Relaxed structures from a DFT study of the MnP-type NiSi(010) / CsCl-type NiAl(110) junction

They can include metastable forms and reference structures, such as a clean host or a free molecule. Learned potentials proposed many of the starting structures, and made any amorphous part.

The stack (40 Al, 82 Ni and 42 Si atoms), relaxed in r2SCAN under constraints:
164
Lattice="5.6488 0 0 0 15.7663 0 0 0 34" pbc="T T F"
Si 5.015 1.64 6.5
Ni 2.825 2.556 6.5
Si 1.324 4.268 6.5
Ni 3.515 5.183 6.5
Si 5.015 6.896 6.5
Ni 2.825 7.811 6.5
Si 1.324 9.523 6.5
Ni 3.515 10.439 6.5
Si 5.015 12.151 6.5
Ni 2.825 13.066 6.5
Si 1.324 14.779 6.5
Ni 3.515 15.694 6.5
Si 2.19 0.907 8.118
Ni 0.69 2.619 8.118
Si 4.149 3.535 8.118
Ni 0 5.247 8.118
Si 2.19 6.162 8.118
Ni 0.69 7.875 8.118
Si 4.149 8.79 8.118
Ni 0 10.502 8.118
Si 2.19 11.418 8.118
Ni 0.69 13.13 8.118
Si 4.149 14.045 8.118
Ni 0 15.758 8.118
Si 5.015 1.64 9.736
Ni 2.825 2.556 9.736
Si 1.324 4.268 9.736
Ni 3.515 5.183 9.736
Si 5.015 6.896 9.736
Ni 2.825 7.811 9.736
Si 1.324 9.523 9.736
Ni 3.515 10.439 9.736
Si 5.015 12.151 9.736
Ni 2.825 13.066 9.736
Si 1.324 14.779 9.736
Ni 3.515 15.694 9.736
Ni 0.702 2.613 11.33
Si 4.171 3.526 11.327
Ni 0.006 5.258 11.334
Si 2.187 6.188 11.349
Ni 0.008 15.751 11.345
Si 2.199 0.892 11.353
Ni 0.678 7.89 11.353
Si 4.127 8.797 11.376
Ni 5.647 10.505 11.354
Si 2.192 11.426 11.371
Ni 0.678 13.131 11.373
Si 4.135 14.038 11.377
Ni 2.85 2.545 12.926
Si 1.351 4.261 12.915
Ni 3.527 5.166 12.901
Si 5.034 1.646 12.955
Si 5.002 6.907 12.967
Ni 2.82 7.813 13.011
Si 1.304 9.53 12.995
Ni 3.481 10.437 12.989
Si 4.994 12.148 12.992
Ni 2.822 13.066 13.018
Si 1.333 14.796 12.986
Ni 3.532 15.699 12.972
Ni 0.733 2.649 14.535
Ni 0.008 5.221 14.515
Si 2.174 6.098 14.539
Ni 0.049 0.055 14.591
Si 2.236 0.95 14.621
Si 4.152 3.528 14.579
Ni 0.665 7.846 14.604
Ni 5.591 10.493 14.604
Ni 0.665 13.149 14.576
Si 4.197 14.091 14.631
Si 4.137 8.789 14.672
Si 2.124 11.403 14.665
Ni 3.488 5.127 16.099
Ni 2.827 7.661 16.059
Si 4.798 12.11 16.143
Ni 2.761 13.138 16.067
Ni 3.631 15.762 16.108
Si 5.106 1.789 16.22
Ni 2.904 2.546 16.185
Si 1.346 4.245 16.17
Si 5.126 6.716 16.222
Si 1.265 9.431 16.228
Ni 3.326 10.347 16.241
Si 1.391 14.863 16.158
Ni 1.068 2.464 17.883
Ni 1.372 6.309 17.858
Al 5.571 0.284 18.232
Al 2.675 0.535 18.218
Ni 4.143 6.407 18.235
Al 2.837 12.119 18.241
Ni 4.108 14.168 18.214
Ni 4.225 2.358 18.317
Al 2.764 4.282 18.29
Al 5.493 4.442 18.264
Al 0.012 8.297 18.339
Al 2.83 8.401 18.306
Ni 1.462 14.192 18.298
Ni 1.369 10.24 18.387
Al 0.049 12.275 18.381
Ni 4.331 10.283 18.491
Al 2.749 6.321 20.248
Ni 1.376 0.385 20.322
Ni 4.176 0.429 20.272
Al 2.752 2.382 20.282
Al 5.626 2.374 20.256
Ni 1.357 4.349 20.319
Ni 4.177 4.355 20.317
Al 5.633 6.321 20.256
Ni 4.218 8.253 20.33
Ni 1.425 12.246 20.33
Ni 4.216 12.247 20.338
Al 2.817 14.211 20.308
Al 5.605 14.213 20.288
Ni 1.402 8.309 20.384
Al 0.004 10.27 20.42
Al 2.827 10.267 20.373
Al 5.607 0.414 22.344
Ni 1.367 2.378 22.343
Ni 1.383 6.333 22.335
Ni 4.2 6.325 22.334
Ni 4.208 14.218 22.349
Al 2.794 0.421 22.355
Ni 4.205 2.389 22.363
Al 2.783 4.354 22.357
Al 5.61 4.36 22.353
Al 2.807 8.294 22.38
Al 5.618 8.289 22.38
Ni 1.394 10.274 22.41
Ni 4.216 10.272 22.413
Al 2.806 12.248 22.378
Al 5.627 12.254 22.372
Ni 1.384 14.213 22.363
Ni 1.383 0.421 24.407
Ni 4.208 0.421 24.407
Al 2.796 2.391 24.407
Al 5.62 2.391 24.407
Ni 1.383 4.362 24.407
Ni 4.208 4.362 24.407
Al 2.796 6.333 24.407
Al 5.62 6.333 24.407
Ni 1.383 8.304 24.407
Ni 4.208 8.304 24.407
Al 2.796 10.275 24.407
Al 5.62 10.275 24.407
Ni 1.383 12.245 24.407
Ni 4.208 12.245 24.407
Al 2.796 14.216 24.407
Al 5.62 14.216 24.407
Al 2.796 0.421 26.454
Al 5.62 0.421 26.454
Ni 1.383 2.391 26.454
Ni 4.208 2.391 26.454
Al 2.796 4.362 26.454
Al 5.62 4.362 26.454
Ni 1.383 6.333 26.454
Ni 4.208 6.333 26.454
Al 2.796 8.304 26.454
Al 5.62 8.304 26.454
Ni 1.383 10.275 26.454
Ni 4.208 10.275 26.454
Al 2.796 12.245 26.454
Al 5.62 12.245 26.454
Ni 1.383 14.216 26.454
Ni 4.208 14.216 26.454

The stack (39 Al, 81 Ni and 42 Si atoms), relaxed in r2SCAN under constraints:
162
Lattice="5.6488 0 0 0 15.7663 0 0 0 34" pbc="T T F"
Si 5.015 1.64 6.5
Ni 2.825 2.556 6.5
Si 1.324 4.268 6.5
Ni 3.515 5.183 6.5
Si 5.015 6.896 6.5
Ni 2.825 7.811 6.5
Si 1.324 9.523 6.5
Ni 3.515 10.439 6.5
Si 5.015 12.151 6.5
Ni 2.825 13.066 6.5
Si 1.324 14.779 6.5
Ni 3.515 15.694 6.5
Si 2.19 0.907 8.118
Ni 0.69 2.619 8.118
Si 4.149 3.535 8.118
Ni 0 5.247 8.118
Si 2.19 6.162 8.118
Ni 0.69 7.875 8.118
Si 4.149 8.79 8.118
Ni 0 10.502 8.118
Si 2.19 11.418 8.118
Ni 0.69 13.13 8.118
Si 4.149 14.045 8.118
Ni 0 15.758 8.118
Si 5.015 1.64 9.736
Ni 2.825 2.556 9.736
Si 1.324 4.268 9.736
Ni 3.515 5.183 9.736
Si 5.015 6.896 9.736
Ni 2.825 7.811 9.736
Si 1.324 9.523 9.736
Ni 3.515 10.439 9.736
Si 5.015 12.151 9.736
Ni 2.825 13.066 9.736
Si 1.324 14.779 9.736
Ni 3.515 15.694 9.736
Si 2.179 0.914 11.326
Ni 0.692 2.647 11.337
Si 4.153 3.577 11.345
Ni 0.696 13.102 11.338
Si 4.163 14.019 11.337
Ni 0 15.752 11.332
Ni 0.008 5.276 11.361
Si 2.203 6.177 11.37
Ni 0.679 7.883 11.361
Si 4.132 8.794 11.378
Ni 5.648 10.488 11.37
Si 2.2 11.379 11.376
Si 4.99 1.651 12.892
Ni 2.83 2.568 12.903
Ni 2.829 13.039 12.937
Si 1.357 14.762 12.904
Ni 3.525 15.678 12.894
Si 1.337 4.317 12.98
Ni 3.51 5.216 13.024
Si 5.027 6.928 13.021
Ni 2.814 7.811 13.001
Si 1.293 9.503 13.029
Ni 3.49 10.419 13.042
Si 5.014 12.126 12.974
Si 2.224 0.889 14.521
Ni 0.731 2.593 14.454
Si 4.2 3.514 14.54
Ni 0.681 13.18 14.539
Ni 0.015 15.757 14.454
Ni 0.008 5.266 14.623
Ni 0 10.488 14.631
Si 2.121 11.437 14.621
Si 4.154 14.054 14.55
Si 2.15 6.189 14.675
Ni 0.643 7.907 14.683
Si 4.097 8.75 14.687
Si 5.1 1.593 16.06
Ni 2.918 2.458 16.051
Ni 3.517 5.1 16.091
Ni 3.524 10.451 16.058
Si 4.96 12.186 16.11
Ni 2.785 13.12 16.092
Si 1.297 14.897 16.149
Ni 3.555 15.684 16.052
Si 1.295 4.05 16.18
Si 4.922 6.949 16.261
Ni 2.716 7.788 16.321
Si 1.359 9.758 16.521
Ni 5.312 3.784 17.926
Ni 0.442 8.136 17.865
Ni 5.481 10.897 17.895
Ni 5.441 15.492 17.888
Al 1.121 1.743 18.067
Ni 2.482 3.798 18.144
Al 1.11 5.831 18.138
Al 3.773 9.137 18.11
Ni 2.497 11.331 18.113
Al 1.004 13.208 18.064
Al 3.943 13.435 18.146
Al 3.827 1.624 18.177
Ni 2.391 15.334 18.162
Al 3.905 5.813 18.289
Ni 5.314 1.599 20.135
Al 1.047 3.605 20.109
Al 3.923 3.59 20.129
Ni 5.318 9.442 20.107
Al 1.063 11.402 20.087
Al 3.934 11.413 20.064
Ni 2.482 13.385 20.11
Al 1.05 15.383 20.12
Al 3.899 15.396 20.115
Ni 2.461 1.616 20.163
Ni 2.489 5.539 20.208
Ni 5.325 5.574 20.228
Al 1.111 7.543 20.184
Ni 2.502 9.486 20.18
Ni 5.307 13.422 20.201
Al 3.903 7.531 20.278
Al 1.071 1.6 22.192
Al 3.896 1.597 22.185
Ni 2.49 3.575 22.186
Ni 5.31 3.567 22.189
Al 1.079 5.539 22.224
Al 3.902 5.542 22.232
Ni 2.478 7.52 22.232
Ni 5.325 7.522 22.228
Al 1.071 9.497 22.189
Al 3.906 9.495 22.191
Ni 2.491 11.456 22.166
Ni 5.306 11.452 22.159
Al 1.082 13.418 22.187
Al 3.889 13.422 22.189
Ni 2.484 15.393 22.2
Ni 5.309 15.391 22.192
Ni 2.488 1.602 24.238
Ni 5.312 1.602 24.238
Al 1.075 3.573 24.238
Al 3.9 3.573 24.238
Ni 2.488 5.544 24.238
Ni 5.312 5.544 24.238
Al 1.075 7.515 24.238
Al 3.9 7.515 24.238
Ni 2.488 9.485 24.238
Ni 5.312 9.485 24.238
Al 1.075 11.456 24.238
Al 3.9 11.456 24.238
Ni 2.488 13.427 24.238
Ni 5.312 13.427 24.238
Al 1.075 15.398 24.238
Al 3.9 15.398 24.238
Al 1.075 1.602 26.286
Al 3.9 1.602 26.286
Ni 2.488 3.573 26.286
Ni 5.312 3.573 26.286
Al 1.075 5.544 26.286
Al 3.9 5.544 26.286
Ni 2.488 7.515 26.286
Ni 5.312 7.515 26.286
Al 1.075 9.485 26.286
Al 3.9 9.485 26.286
Ni 2.488 11.456 26.286
Ni 5.312 11.456 26.286
Al 1.075 13.427 26.286
Al 3.9 13.427 26.286
Ni 2.488 15.398 26.286
Ni 5.312 15.398 26.286

One of the parted halves (42 Ni and 42 Si atoms), relaxed in r2SCAN with the first 36 atoms held:
84
Lattice="5.6488 0 0 0 15.7663 0 0 0 34" pbc="T T F"
Si 5.015 1.64 6.5
Ni 2.825 2.556 6.5
Si 1.324 4.268 6.5
Ni 3.515 5.183 6.5
Si 5.015 6.896 6.5
Ni 2.825 7.811 6.5
Si 1.324 9.523 6.5
Ni 3.515 10.439 6.5
Si 5.015 12.151 6.5
Ni 2.825 13.066 6.5
Si 1.324 14.779 6.5
Ni 3.515 15.694 6.5
Si 2.19 0.907 8.118
Ni 0.69 2.619 8.118
Si 4.149 3.535 8.118
Ni 0 5.247 8.118
Si 2.19 6.162 8.118
Ni 0.69 7.875 8.118
Si 4.149 8.79 8.118
Ni 0 10.502 8.118
Si 2.19 11.418 8.118
Ni 0.69 13.13 8.118
Si 4.149 14.045 8.118
Ni 0 15.758 8.118
Si 5.015 1.64 9.736
Ni 2.825 2.556 9.736
Si 1.324 4.268 9.736
Ni 3.515 5.183 9.736
Si 5.015 6.896 9.736
Ni 2.825 7.811 9.736
Si 1.324 9.523 9.736
Ni 3.515 10.439 9.736
Si 5.015 12.151 9.736
Ni 2.825 13.066 9.736
Si 1.324 14.779 9.736
Ni 3.515 15.694 9.736
Si 2.185 0.907 11.342
Si 4.155 3.537 11.341
Si 2.185 6.164 11.342
Si 4.155 8.792 11.341
Si 2.184 11.419 11.341
Si 4.155 14.048 11.341
Ni 0.005 -0.001 11.35
Ni 0.685 2.627 11.351
Ni 0.005 5.255 11.35
Ni 0.685 7.882 11.351
Ni 0.005 10.51 11.35
Ni 0.685 13.138 11.35
Ni 2.826 2.556 12.936
Ni 3.514 5.184 12.938
Ni 2.827 7.812 12.939
Ni 3.514 10.44 12.936
Ni 2.826 13.068 12.936
Ni 3.513 15.695 12.94
Si 5.008 1.642 12.968
Si 1.332 4.271 12.966
Si 5.009 6.898 12.968
Si 1.332 9.527 12.967
Si 5.008 12.153 12.967
Si 1.332 14.782 12.967
Si 2.167 0.923 14.571
Ni 0.679 2.619 14.566
Si 4.171 3.548 14.569
Ni 0.012 5.245 14.567
Si 2.168 6.176 14.571
Ni 0.681 7.874 14.567
Si 4.173 8.806 14.57
Ni 0.013 10.503 14.567
Si 2.17 11.432 14.569
Ni 0.68 13.128 14.566
Si 4.172 14.057 14.57
Ni 0.011 15.756 14.567
Ni 2.831 2.532 15.996
Ni 3.509 5.157 15.995
Ni 2.832 7.788 15.994
Ni 3.509 10.414 15.995
Ni 2.832 13.041 15.997
Ni 3.508 15.668 15.993
Si 4.91 1.642 16.083
Si 1.428 4.27 16.09
Si 4.91 6.897 16.081
Si 1.429 9.527 16.087
Si 4.912 12.153 16.088
Si 1.429 14.78 16.085

One of the parted halves (40 Al and 40 Ni atoms), relaxed in r2SCAN with the first 32 atoms held:
80
Lattice="5.6488 0 0 0 15.7663 0 0 0 34" pbc="T T F"
Al 0.978 1.594 24.531
Al 3.802 1.594 24.531
Ni 2.39 3.565 24.531
Ni 5.215 3.565 24.531
Al 0.978 5.536 24.531
Al 3.802 5.536 24.531
Ni 2.39 7.507 24.531
Ni 5.215 7.507 24.531
Al 0.978 9.477 24.531
Al 3.802 9.477 24.531
Ni 2.39 11.448 24.531
Ni 5.215 11.448 24.531
Al 0.978 13.419 24.531
Al 3.802 13.419 24.531
Ni 2.39 15.39 24.531
Ni 5.215 15.39 24.531
Ni 2.39 1.594 26.579
Ni 5.215 1.594 26.579
Al 0.978 3.565 26.579
Al 3.802 3.565 26.579
Ni 2.39 5.536 26.579
Ni 5.215 5.536 26.579
Al 0.978 7.507 26.579
Al 3.802 7.507 26.579
Ni 2.39 9.477 26.579
Ni 5.215 9.477 26.579
Al 0.978 11.448 26.579
Al 3.802 11.448 26.579
Ni 2.39 13.419 26.579
Ni 5.215 13.419 26.579
Al 0.978 15.39 26.579
Al 3.802 15.39 26.579
Al 0.979 3.565 18.29
Al 3.803 3.565 18.29
Al 0.978 7.507 18.29
Al 3.803 7.507 18.29
Al 0.978 11.448 18.291
Al 3.803 11.448 18.29
Al 0.978 15.39 18.29
Al 3.803 15.39 18.29
Ni 2.391 1.594 18.511
Ni 5.215 1.595 18.511
Ni 2.39 5.536 18.511
Ni 5.215 5.536 18.51
Ni 2.39 9.478 18.511
Ni 5.214 9.477 18.511
Ni 2.391 13.419 18.51
Ni 5.215 13.419 18.51
Al 0.979 1.594 20.437
Al 3.803 1.594 20.437
Al 0.978 5.536 20.437
Al 3.803 5.536 20.437
Al 0.978 9.477 20.437
Al 3.803 9.477 20.437
Al 0.978 13.419 20.436
Al 3.803 13.419 20.437
Ni 2.391 3.565 20.462
Ni 5.215 3.565 20.462
Ni 2.39 7.506 20.462
Ni 5.215 7.506 20.462
Ni 2.39 11.448 20.462
Ni 5.215 11.448 20.462
Ni 2.391 15.39 20.462
Ni 5.215 15.39 20.462
Ni 2.391 1.595 22.481
Ni 5.215 1.594 22.481
Al 0.978 3.565 22.492
Al 3.803 3.565 22.492
Ni 2.39 5.535 22.481
Ni 5.215 5.535 22.481
Al 0.978 7.506 22.492
Al 3.803 7.506 22.492
Ni 2.39 9.477 22.481
Ni 5.215 9.477 22.481
Al 0.978 11.448 22.492
Al 3.802 11.448 22.492
Ni 2.39 13.419 22.48
Ni 5.215 13.419 22.48
Al 0.978 15.39 22.492
Al 3.803 15.39 22.492
